Relaxed structures from a DFT study of Ni on Si's site at the 90° Shockley partial in Si (Fd-3m)

They can include metastable forms and reference structures, such as a clean host or a free molecule. Learned potentials proposed many of the starting structures, and made any amorphous part.

The defect in the dipole's cell (NiSi575, charge -2), relaxed in r2SCAN:
576
Lattice="18.8602 -18.9094 0.0129 21.0645 18.9094 -0.0214 0 0 15.3992" pbc="T T T"
Si 19.631 -16.152 0.018
Si 21.82 -15.348 0.019
Si 15.048 -13.032 0.011
Si 21.735 -12.99 0.014
Si 17.27 -12.22 0.015
Si 23.92 -12.156 0.012
Si 10.545 -9.886 0.016
Si 17.256 -9.852 0.012
Si 23.906 -9.812 0.008
Si 19.483 -9.058 0.011
Si 19.527 -6.695 0.01
Si 26.149 -6.678 -0.001
Si 8.26 -5.887 0.011
Si 15.071 -5.904 0.005
Si 21.757 -5.899 0.006
Si 28.361 -5.897 0.02
Si 34.816 -3.654 -0.004
Si 15.174 -3.536 0.004
Si 21.876 -3.539 0.006
Si 28.447 -3.546 0.026
Si 3.678 -2.756 0.021
Si 17.45 -2.761 0.005
Si 17.748 -0.41 0.013
Si 1.076 0.394 0.03
Si 19.99 0.393 -0.006
Si 33.961 2.634 -0.007
Si 20.262 2.744 0.006
Si 7.337 2.792 0.002
Si 13.742 2.893 0.017
Si 22.511 3.54 0.006
Si 29.302 3.451 0.027
Si 36.173 3.507 -0.001
Si 15.952 3.604 0.007
Si 29.336 5.836 0.034
Si 16.013 5.939 0.01
Si 22.617 5.899 0.005
Si 31.591 6.618 -0.003
Si 18.226 6.706 0.004
Si 24.861 6.677 0.008
Si 24.891 9.044 0.004
Si 11.643 9.069 -0.011
Si 18.248 9.052 0.006
Si 13.847 9.836 0.024
Si 20.455 9.847 0
Si 27.126 9.83 0.016
Si 20.421 12.202 -0.002
Si 27.101 12.205 0.002
Si 16.026 12.93 -0.003
Si 22.629 12.995 -0.004
Si 22.535 15.354 -0.007
Si 18.105 16.131 -0.01
Si 30.64 -2.726 0.14
Si 3.343 -0.397 0.082
Si 7.629 0.428 0.072
Si 13.823 12.17 0.053
Si 13.35 0.61 0.264
Si 31.241 -0.436 0.576
Si 11.136 0.616 1.256
Si 33.352 -0.608 1.712
Si 11.723 -3.429 1.806
Si 10.576 2.868 1.76
Si 16.303 -16.159 1.933
Si 18.505 -15.354 1.942
Si 18.412 -12.997 1.936
Si 25.022 -12.956 1.922
Si 13.883 -12.274 1.935
Si 20.621 -12.201 1.936
Si 13.889 -9.878 1.929
Si 20.598 -9.844 1.932
Si 27.19 -9.811 1.906
Si 9.429 -9.05 1.942
Si 16.128 -9.072 1.939
Si 29.407 -9.082 1.925
Si 22.806 -9.039 1.933
Si 29.41 -6.761 1.929
Si 16.17 -6.694 1.941
Si 22.845 -6.688 1.931
Si 9.436 -6.644 1.931
Si 18.419 -5.911 1.936
Si 25.061 -5.899 1.923
Si 11.688 -5.83 1.869
Si 4.833 -3.532 1.949
Si 18.531 -3.546 1.939
Si 25.166 -3.547 1.924
Si 33.763 -2.897 1.938
Si 20.785 -2.753 1.927
Si 27.384 -2.77 1.947
Si 14.062 -2.705 1.908
Si 21.064 -0.401 1.912
Si 27.663 -0.414 1.883
Si 23.339 0.388 1.86
Si 37.689 0.391 1.902
Si 23.617 2.74 1.924
Si 4.071 2.762 1.934
Si 16.966 2.752 1.936
Si 32.709 3.352 1.916
Si 19.193 3.541 1.933
Si 25.904 3.49 1.921
Si 6.222 3.61 1.905
Si 12.71 3.731 1.921
Si 32.708 5.772 1.917
Si 19.296 5.896 1.929
Si 25.983 5.868 1.925
Si 12.732 6.039 1.93
Si 14.947 6.741 1.934
Si 21.52 6.694 1.928
Si 8.34 6.774 1.862
Si 28.258 9.036 1.945
Si 14.951 9.069 1.944
Si 21.554 9.055 1.927
Si 17.155 9.84 1.933
Si 23.779 9.846 1.926
Si 17.12 12.179 1.932
Si 23.754 12.212 1.924
Si 19.309 12.987 1.924
Si 25.978 13.011 1.927
Si 19.211 15.338 1.915
Si 21.395 16.143 1.917
Si 21.067 18.501 1.923
Si 31.595 -5.974 2.011
Si 7.058 -2.706 1.957
Si 14.533 -0.376 2.009
Si 4.476 0.415 2.001
Si 16.752 0.397 1.96
Si 30.358 2.637 2.007
Si 28.242 6.643 1.967
Si 31.574 -3.642 2.064
Si 6.79 -0.339 2.107
Si 29.875 0.317 2.315
Si 11.236 -0.343 3.464
Si 34.282 0.33 3.692
Si 9.465 3.686 3.695
Si 26.091 -9.062 3.838
Si 12.775 -9.041 3.846
Si 26.102 -6.734 3.849
Si 12.795 -6.64 3.825
Si 24.093 -2.755 3.845
Si 10.662 -2.651 3.754
Si 24.317 -0.4 3.823
Si 36.581 -0.417 3.798
Si 1.093 0.402 3.844
Si 26.539 0.369 3.77
Si 33.975 2.693 3.822
Si 13.683 2.782 3.828
Si 22.518 3.538 3.847
Si 36.198 3.521 3.834
Si 22.626 5.902 3.849
Si 9.448 6.012 3.764
Si 24.871 6.685 3.845
Si 24.907 9.062 3.847
Si 20.413 12.192 3.848
Si 27.143 12.259 3.85
Si 22.619 12.986 3.847
Si 22.519 15.343 3.841
Si 18.111 16.143 3.842
Si 19.636 -16.148 3.867
Si 21.823 -15.344 3.87
Si 15.057 -13.021 3.857
Si 21.729 -12.992 3.862
Si 17.28 -12.221 3.861
Si 23.921 -12.192 3.857
Si 10.545 -9.882 3.863
Si 17.261 -9.855 3.859
Si 23.892 -9.848 3.855
Si 19.487 -9.063 3.858
Si 19.528 -6.702 3.856
Si 28.316 -6.026 3.852
Si 15.058 -5.876 3.864
Si 21.753 -5.903 3.855
Si 8.324 -5.806 3.865
Si 28.344 -3.717 3.86
Si 34.823 -3.621 3.881
Si 15.135 -3.498 3.869
Si 21.865 -3.548 3.85
Si 8.312 -3.39 3.855
Si 3.654 -2.763 3.865
Si 17.43 -2.747 3.866
Si 3.328 -0.403 3.87
Si 17.731 -0.397 3.92
Si 13.434 0.423 3.902
Si 20.004 0.391 3.869
Si 20.27 2.744 3.856
Si 26.989 2.701 3.876
Si 7.291 2.894 3.857
Si 15.9 3.551 3.857
Si 29.349 5.819 3.915
Si 15.99 5.904 3.858
Si 31.604 6.622 3.851
Si 18.208 6.681 3.854
Si 11.641 6.778 3.851
Si 18.238 9.03 3.852
Si 11.638 9.099 3.857
Si 13.855 9.828 3.874
Si 20.445 9.836 3.852
Si 27.145 9.87 3.858
Si 13.838 12.153 3.899
Si 16.025 12.949 3.866
Si 30.477 -2.851 4.017
Si 29.327 3.42 3.964
Si 7.702 0.604 4.124
Si 29.906 -0.603 4.533
Si 9.906 0.608 5.124
Si 27.701 -0.604 5.537
Si 10.443 2.853 5.628
Si 11.714 -3.439 5.74
Si 33.426 -0.43 5.717
Si 37.705 0.392 5.715
Si 8.353 6.752 5.714
Si 16.29 -16.16 5.789
Si 18.498 -15.361 5.794
Si 18.407 -13.002 5.791
Si 25.019 -12.942 5.796
Si 13.934 -12.217 5.785
Si 20.616 -12.21 5.789
Si 20.587 -9.854 5.787
Si 13.913 -9.84 5.772
Si 27.195 -9.823 5.759
Si 9.429 -9.054 5.79
Si 16.149 -9.054 5.782
Si 22.796 -9.059 5.78
Si 29.401 -9.058 5.793
Si 9.435 -6.651 5.787
Si 16.185 -6.686 5.779
Si 22.824 -6.712 5.782
Si 29.402 -6.735 5.8
Si 31.607 -5.994 5.839
Si 18.43 -5.908 5.781
Si 25.034 -5.938 5.775
Si 11.684 -5.837 5.764
Si 25.103 -3.603 5.778
Si 4.817 -3.546 5.782
Si 18.543 -3.549 5.78
Si 27.311 -2.889 5.768
Si 20.794 -2.753 5.779
Si 33.711 -2.796 5.782
Si 7.028 -2.708 5.772
Si 14.024 -2.7 5.819
Si 21.073 -0.403 5.789
Si 4.313 0.408 5.824
Si 16.597 0.403 5.847
Si 23.311 0.402 5.769
Si 16.952 2.747 5.785
Si 4.072 2.773 5.784
Si 23.6 2.753 5.779
Si 19.187 3.532 5.777
Si 25.874 3.527 5.777
Si 32.854 3.496 5.786
Si 6.23 3.631 5.801
Si 12.656 3.585 5.755
Si 12.7 5.931 5.762
Si 19.294 5.89 5.777
Si 25.969 5.894 5.778
Si 32.777 5.87 5.775
Si 14.914 6.697 5.782
Si 21.52 6.686 5.774
Si 28.224 6.67 5.806
Si 14.935 9.037 5.794
Si 21.553 9.047 5.774
Si 28.253 9.054 5.786
Si 17.147 9.809 5.777
Si 23.778 9.836 5.773
Si 17.124 12.149 5.773
Si 23.749 12.201 5.769
Si 19.307 12.985 5.772
Si 25.969 13.001 5.772
Si 19.219 15.343 5.767
Si 21.406 16.146 5.769
Si 21.106 18.51 5.75
Si 31.581 -3.671 5.891
Si 6.524 -0.373 5.884
Si 14.272 -0.337 5.947
Si 30.627 2.678 5.882
Si 31.239 0.369 6.171
Si 9.814 -0.374 7.31
Si 26.771 0.337 7.544
Si 10.411 -2.683 7.597
Si 24.457 -0.403 7.641
Si 34.51 0.36 7.618
Si 9.461 3.678 7.588
Si 9.439 6.002 7.642
Si 19.63 -16.152 7.723
Si 21.82 -15.349 7.722
Si 15.062 -13.008 7.719
Si 21.733 -12.991 7.716
Si 17.284 -12.21 7.719
Si 23.918 -12.16 7.713
Si 10.547 -9.875 7.719
Si 17.261 -9.843 7.714
Si 23.9 -9.817 7.709
Si 12.784 -9.061 7.7
Si 19.487 -9.055 7.713
Si 26.108 -9.032 7.686
Si 12.817 -6.674 7.677
Si 19.526 -6.694 7.713
Si 26.136 -6.692 7.701
Si 8.261 -5.886 7.711
Si 15.074 -5.902 7.707
Si 21.754 -5.901 7.709
Si 28.348 -5.923 7.723
Si 28.398 -3.577 7.73
Si 34.814 -3.638 7.681
Si 8.187 -3.512 7.699
Si 15.176 -3.534 7.706
Si 21.867 -3.541 7.71
Si 3.679 -2.754 7.722
Si 17.452 -2.76 7.706
Si 24.102 -2.748 7.702
Si 17.75 -0.41 7.716
Si 36.722 -0.413 7.669
Si 1.078 0.395 7.739
Si 19.993 0.392 7.7
Si 20.259 2.743 7.705
Si 27.019 2.699 7.665
Si 34.001 2.696 7.723
Si 7.336 2.792 7.702
Si 13.742 2.893 7.717
Si 29.329 3.44 7.739
Si 22.506 3.54 7.704
Si 36.213 3.535 7.71
Si 15.951 3.603 7.707
Si 29.352 5.834 7.716
Si 16.013 5.94 7.709
Si 22.615 5.9 7.703
Si 31.606 6.632 7.703
Si 11.644 6.745 7.683
Si 18.226 6.702 7.702
Si 24.858 6.679 7.705
Si 18.249 9.047 7.703
Si 24.89 9.046 7.702
Si 11.643 9.069 7.691
Si 13.851 9.827 7.721
Si 20.455 9.846 7.699
Si 27.124 9.835 7.712
Si 20.422 12.202 7.697
Si 27.101 12.209 7.7
Si 16.026 12.936 7.687
Si 22.63 12.995 7.696
Si 22.537 15.355 7.695
Si 18.108 16.131 7.689
Si 3.345 -0.395 7.786
Si 7.629 0.429 7.772
Si 13.831 12.158 7.752
Si 30.614 -2.851 7.858
Si 13.351 0.609 7.964
Si 31.149 -0.603 8.351
Si 11.136 0.615 8.955
Si 33.34 -0.615 9.383
Si 11.723 -3.43 9.507
Si 10.576 2.867 9.46
Si 18.506 -15.355 9.649
Si 18.412 -12.997 9.643
Si 25.023 -12.956 9.624
Si 13.884 -12.271 9.643
Si 20.621 -12.201 9.639
Si 13.889 -9.876 9.633
Si 20.597 -9.844 9.635
Si 27.19 -9.812 9.608
Si 9.43 -9.051 9.646
Si 16.129 -9.071 9.642
Si 29.406 -9.084 9.628
Si 22.806 -9.039 9.636
Si 29.409 -6.763 9.636
Si 16.17 -6.693 9.643
Si 22.845 -6.688 9.634
Si 9.436 -6.645 9.632
Si 18.419 -5.911 9.64
Si 25.061 -5.9 9.627
Si 11.689 -5.831 9.571
Si 18.53 -3.546 9.643
Si 25.163 -3.548 9.629
Si 33.759 -2.907 9.623
Si 20.784 -2.753 9.634
Si 14.062 -2.705 9.61
Si 21.068 -0.401 9.622
Si 27.628 -0.416 9.578
Si 23.344 0.388 9.58
Si 37.686 0.388 9.634
Si 23.617 2.741 9.615
Si 4.072 2.762 9.636
Si 16.966 2.753 9.637
Si 32.713 3.36 9.645
Si 19.193 3.541 9.633
Si 25.902 3.492 9.611
Si 6.223 3.61 9.606
Si 12.71 3.73 9.621
Si 32.709 5.779 9.629
Si 19.296 5.896 9.629
Si 25.982 5.87 9.618
Si 12.732 6.038 9.63
Si 14.948 6.74 9.635
Si 21.52 6.694 9.628
Si 8.34 6.774 9.563
Si 28.259 9.033 9.633
Si 14.952 9.068 9.646
Si 21.554 9.054 9.627
Si 17.155 9.838 9.626
Si 23.779 9.846 9.626
Si 17.12 12.177 9.623
Si 23.754 12.211 9.624
Si 19.309 12.986 9.623
Si 25.978 13.011 9.627
Si 19.211 15.337 9.617
Si 21.395 16.142 9.617
Si 21.067 18.5 9.633
Si 16.303 -16.16 9.655
Si 31.604 -6.008 9.715
Si 4.833 -3.533 9.65
Si 27.38 -2.771 9.659
Si 7.059 -2.706 9.658
Si 14.534 -0.376 9.71
Si 4.479 0.415 9.704
Si 16.753 0.398 9.662
Si 30.353 2.66 9.727
Si 28.242 6.639 9.654
Si 31.586 -3.687 9.794
Si 6.792 -0.339 9.808
Si 29.818 0.349 9.994
Si 11.235 -0.343 11.164
Si 9.465 3.685 11.395
Si 26.1 -9.047 11.54
Si 12.793 -6.644 11.527
Si 10.662 -2.651 11.454
Si 24.353 -0.399 11.537
Si 36.525 -0.43 11.504
Si 34.179 0.264 11.459
Si 1.097 0.401 11.549
Si 26.589 0.367 11.509
Si 13.684 2.782 11.528
Si 22.523 3.537 11.545
Si 36.161 3.493 11.545
Si 22.627 5.902 11.547
Si 9.448 6.01 11.464
Si 24.874 6.683 11.544
Si 24.908 9.059 11.545
Si 20.412 12.191 11.548
Si 27.144 12.253 11.547
Si 22.619 12.984 11.547
Si 22.517 15.341 11.542
Si 18.107 16.139 11.541
Si 19.639 -16.148 11.572
Si 21.825 -15.341 11.572
Si 15.04 -13.045 11.566
Si 21.732 -12.989 11.564
Si 17.266 -12.232 11.565
Si 23.925 -12.186 11.558
Si 10.543 -9.892 11.567
Si 17.256 -9.864 11.562
Si 23.9 -9.839 11.556
Si 19.483 -9.067 11.56
Si 12.77 -9.047 11.55
Si 19.528 -6.705 11.559
Si 26.122 -6.713 11.55
Si 28.336 -5.986 11.556
Si 15.055 -5.878 11.565
Si 21.755 -5.902 11.558
Si 8.323 -5.807 11.565
Si 28.401 -3.666 11.565
Si 34.825 -3.638 11.572
Si 15.133 -3.5 11.571
Si 21.871 -3.546 11.555
Si 8.312 -3.391 11.555
Si 3.653 -2.766 11.565
Si 24.102 -2.751 11.553
Si 17.428 -2.747 11.568
Si 3.331 -0.405 11.571
Si 17.731 -0.397 11.623
Si 13.433 0.423 11.601
Si 20.005 0.392 11.576
Si 33.933 2.64 11.558
Si 20.273 2.745 11.555
Si 26.98 2.712 11.563
Si 7.292 2.894 11.557
Si 15.901 3.552 11.557
Si 29.333 5.822 11.603
Si 15.991 5.905 11.559
Si 31.592 6.608 11.563
Si 18.208 6.684 11.553
Si 11.64 6.777 11.552
Si 18.237 9.033 11.55
Si 11.638 9.097 11.559
Si 13.855 9.822 11.578
Si 20.445 9.835 11.551
Si 27.147 9.862 11.554
Si 13.838 12.145 11.613
Si 16.025 12.939 11.555
Si 30.533 -2.764 11.708
Si 29.294 3.437 11.689
Si 7.703 0.603 11.824
Si 30.184 -0.427 12.224
Si 9.907 0.607 12.824
Si 27.877 -0.554 13.236
Si 10.443 2.852 13.328
Si 11.713 -3.44 13.44
Si 33.195 -0.551 13.443
Si 37.684 0.379 13.407
Si 8.354 6.753 13.414
Si 21.093 18.507 13.444
Si 16.28 -16.172 13.489
Si 18.488 -15.366 13.493
Si 18.404 -13.006 13.491
Si 25.021 -12.942 13.496
Si 13.89 -12.261 13.486
Si 20.614 -12.208 13.489
Si 13.896 -9.872 13.472
Si 20.592 -9.851 13.486
Si 27.196 -9.822 13.459
Si 9.427 -9.057 13.491
Si 16.133 -9.071 13.482
Si 29.399 -9.055 13.492
Si 22.802 -9.049 13.48
Si 9.434 -6.654 13.487
Si 16.178 -6.699 13.479
Si 22.84 -6.699 13.481
Si 29.402 -6.733 13.5
Si 31.597 -5.976 13.542
Si 18.425 -5.915 13.481
Si 25.054 -5.913 13.475
Si 11.681 -5.839 13.464
Si 4.817 -3.55 13.481
Si 18.541 -3.554 13.479
Si 25.15 -3.572 13.476
Si 20.794 -2.754 13.479
Si 27.366 -2.829 13.469
Si 33.736 -2.839 13.482
Si 7.028 -2.71 13.471
Si 14.022 -2.7 13.519
Si 21.084 -0.404 13.491
Si 4.315 0.408 13.523
Si 16.594 0.404 13.546
Si 23.327 0.399 13.474
Si 16.954 2.747 13.485
Si 4.074 2.773 13.483
Si 23.602 2.752 13.479
Si 32.72 3.363 13.494
Si 19.19 3.534 13.477
Si 25.872 3.524 13.479
Si 6.231 3.632 13.501
Si 12.657 3.585 13.454
Si 32.732 5.778 13.479
Si 12.701 5.931 13.462
Si 19.295 5.894 13.477
Si 25.968 5.892 13.479
Si 14.914 6.697 13.485
Si 21.522 6.686 13.474
Si 28.223 6.668 13.509
Si 14.934 9.037 13.5
Si 21.554 9.046 13.474
Si 28.251 9.049 13.486
Si 17.145 9.812 13.477
Si 23.78 9.833 13.473
Si 17.12 12.152 13.474
Si 23.749 12.199 13.469
Si 19.305 12.983 13.472
Si 25.97 12.995 13.471
Si 19.213 15.338 13.468
Si 21.399 16.144 13.467
Si 31.581 -3.654 13.592
Si 6.525 -0.374 13.583
Si 14.27 -0.337 13.647
Si 30.448 2.491 13.587
Ni 31.263 0.445 13.899
Si 9.814 -0.374 15.01
Si 26.831 0.339 15.229
Si 10.41 -2.684 15.296
Si 24.496 -0.401 15.338
Si 36.686 -0.419 15.35
Si 34.444 0.296 15.261
Si 9.461 3.678 15.287
Si 9.44 6.002 15.341
Si 12.778 -9.067 15.397
Si 26.113 -9.022 15.384
Si 12.815 -6.679 15.374
Si 8.186 -3.512 15.399
Si 24.115 -2.742 15.395
Si 27.014 2.705 15.378
Si 11.644 6.746 15.382
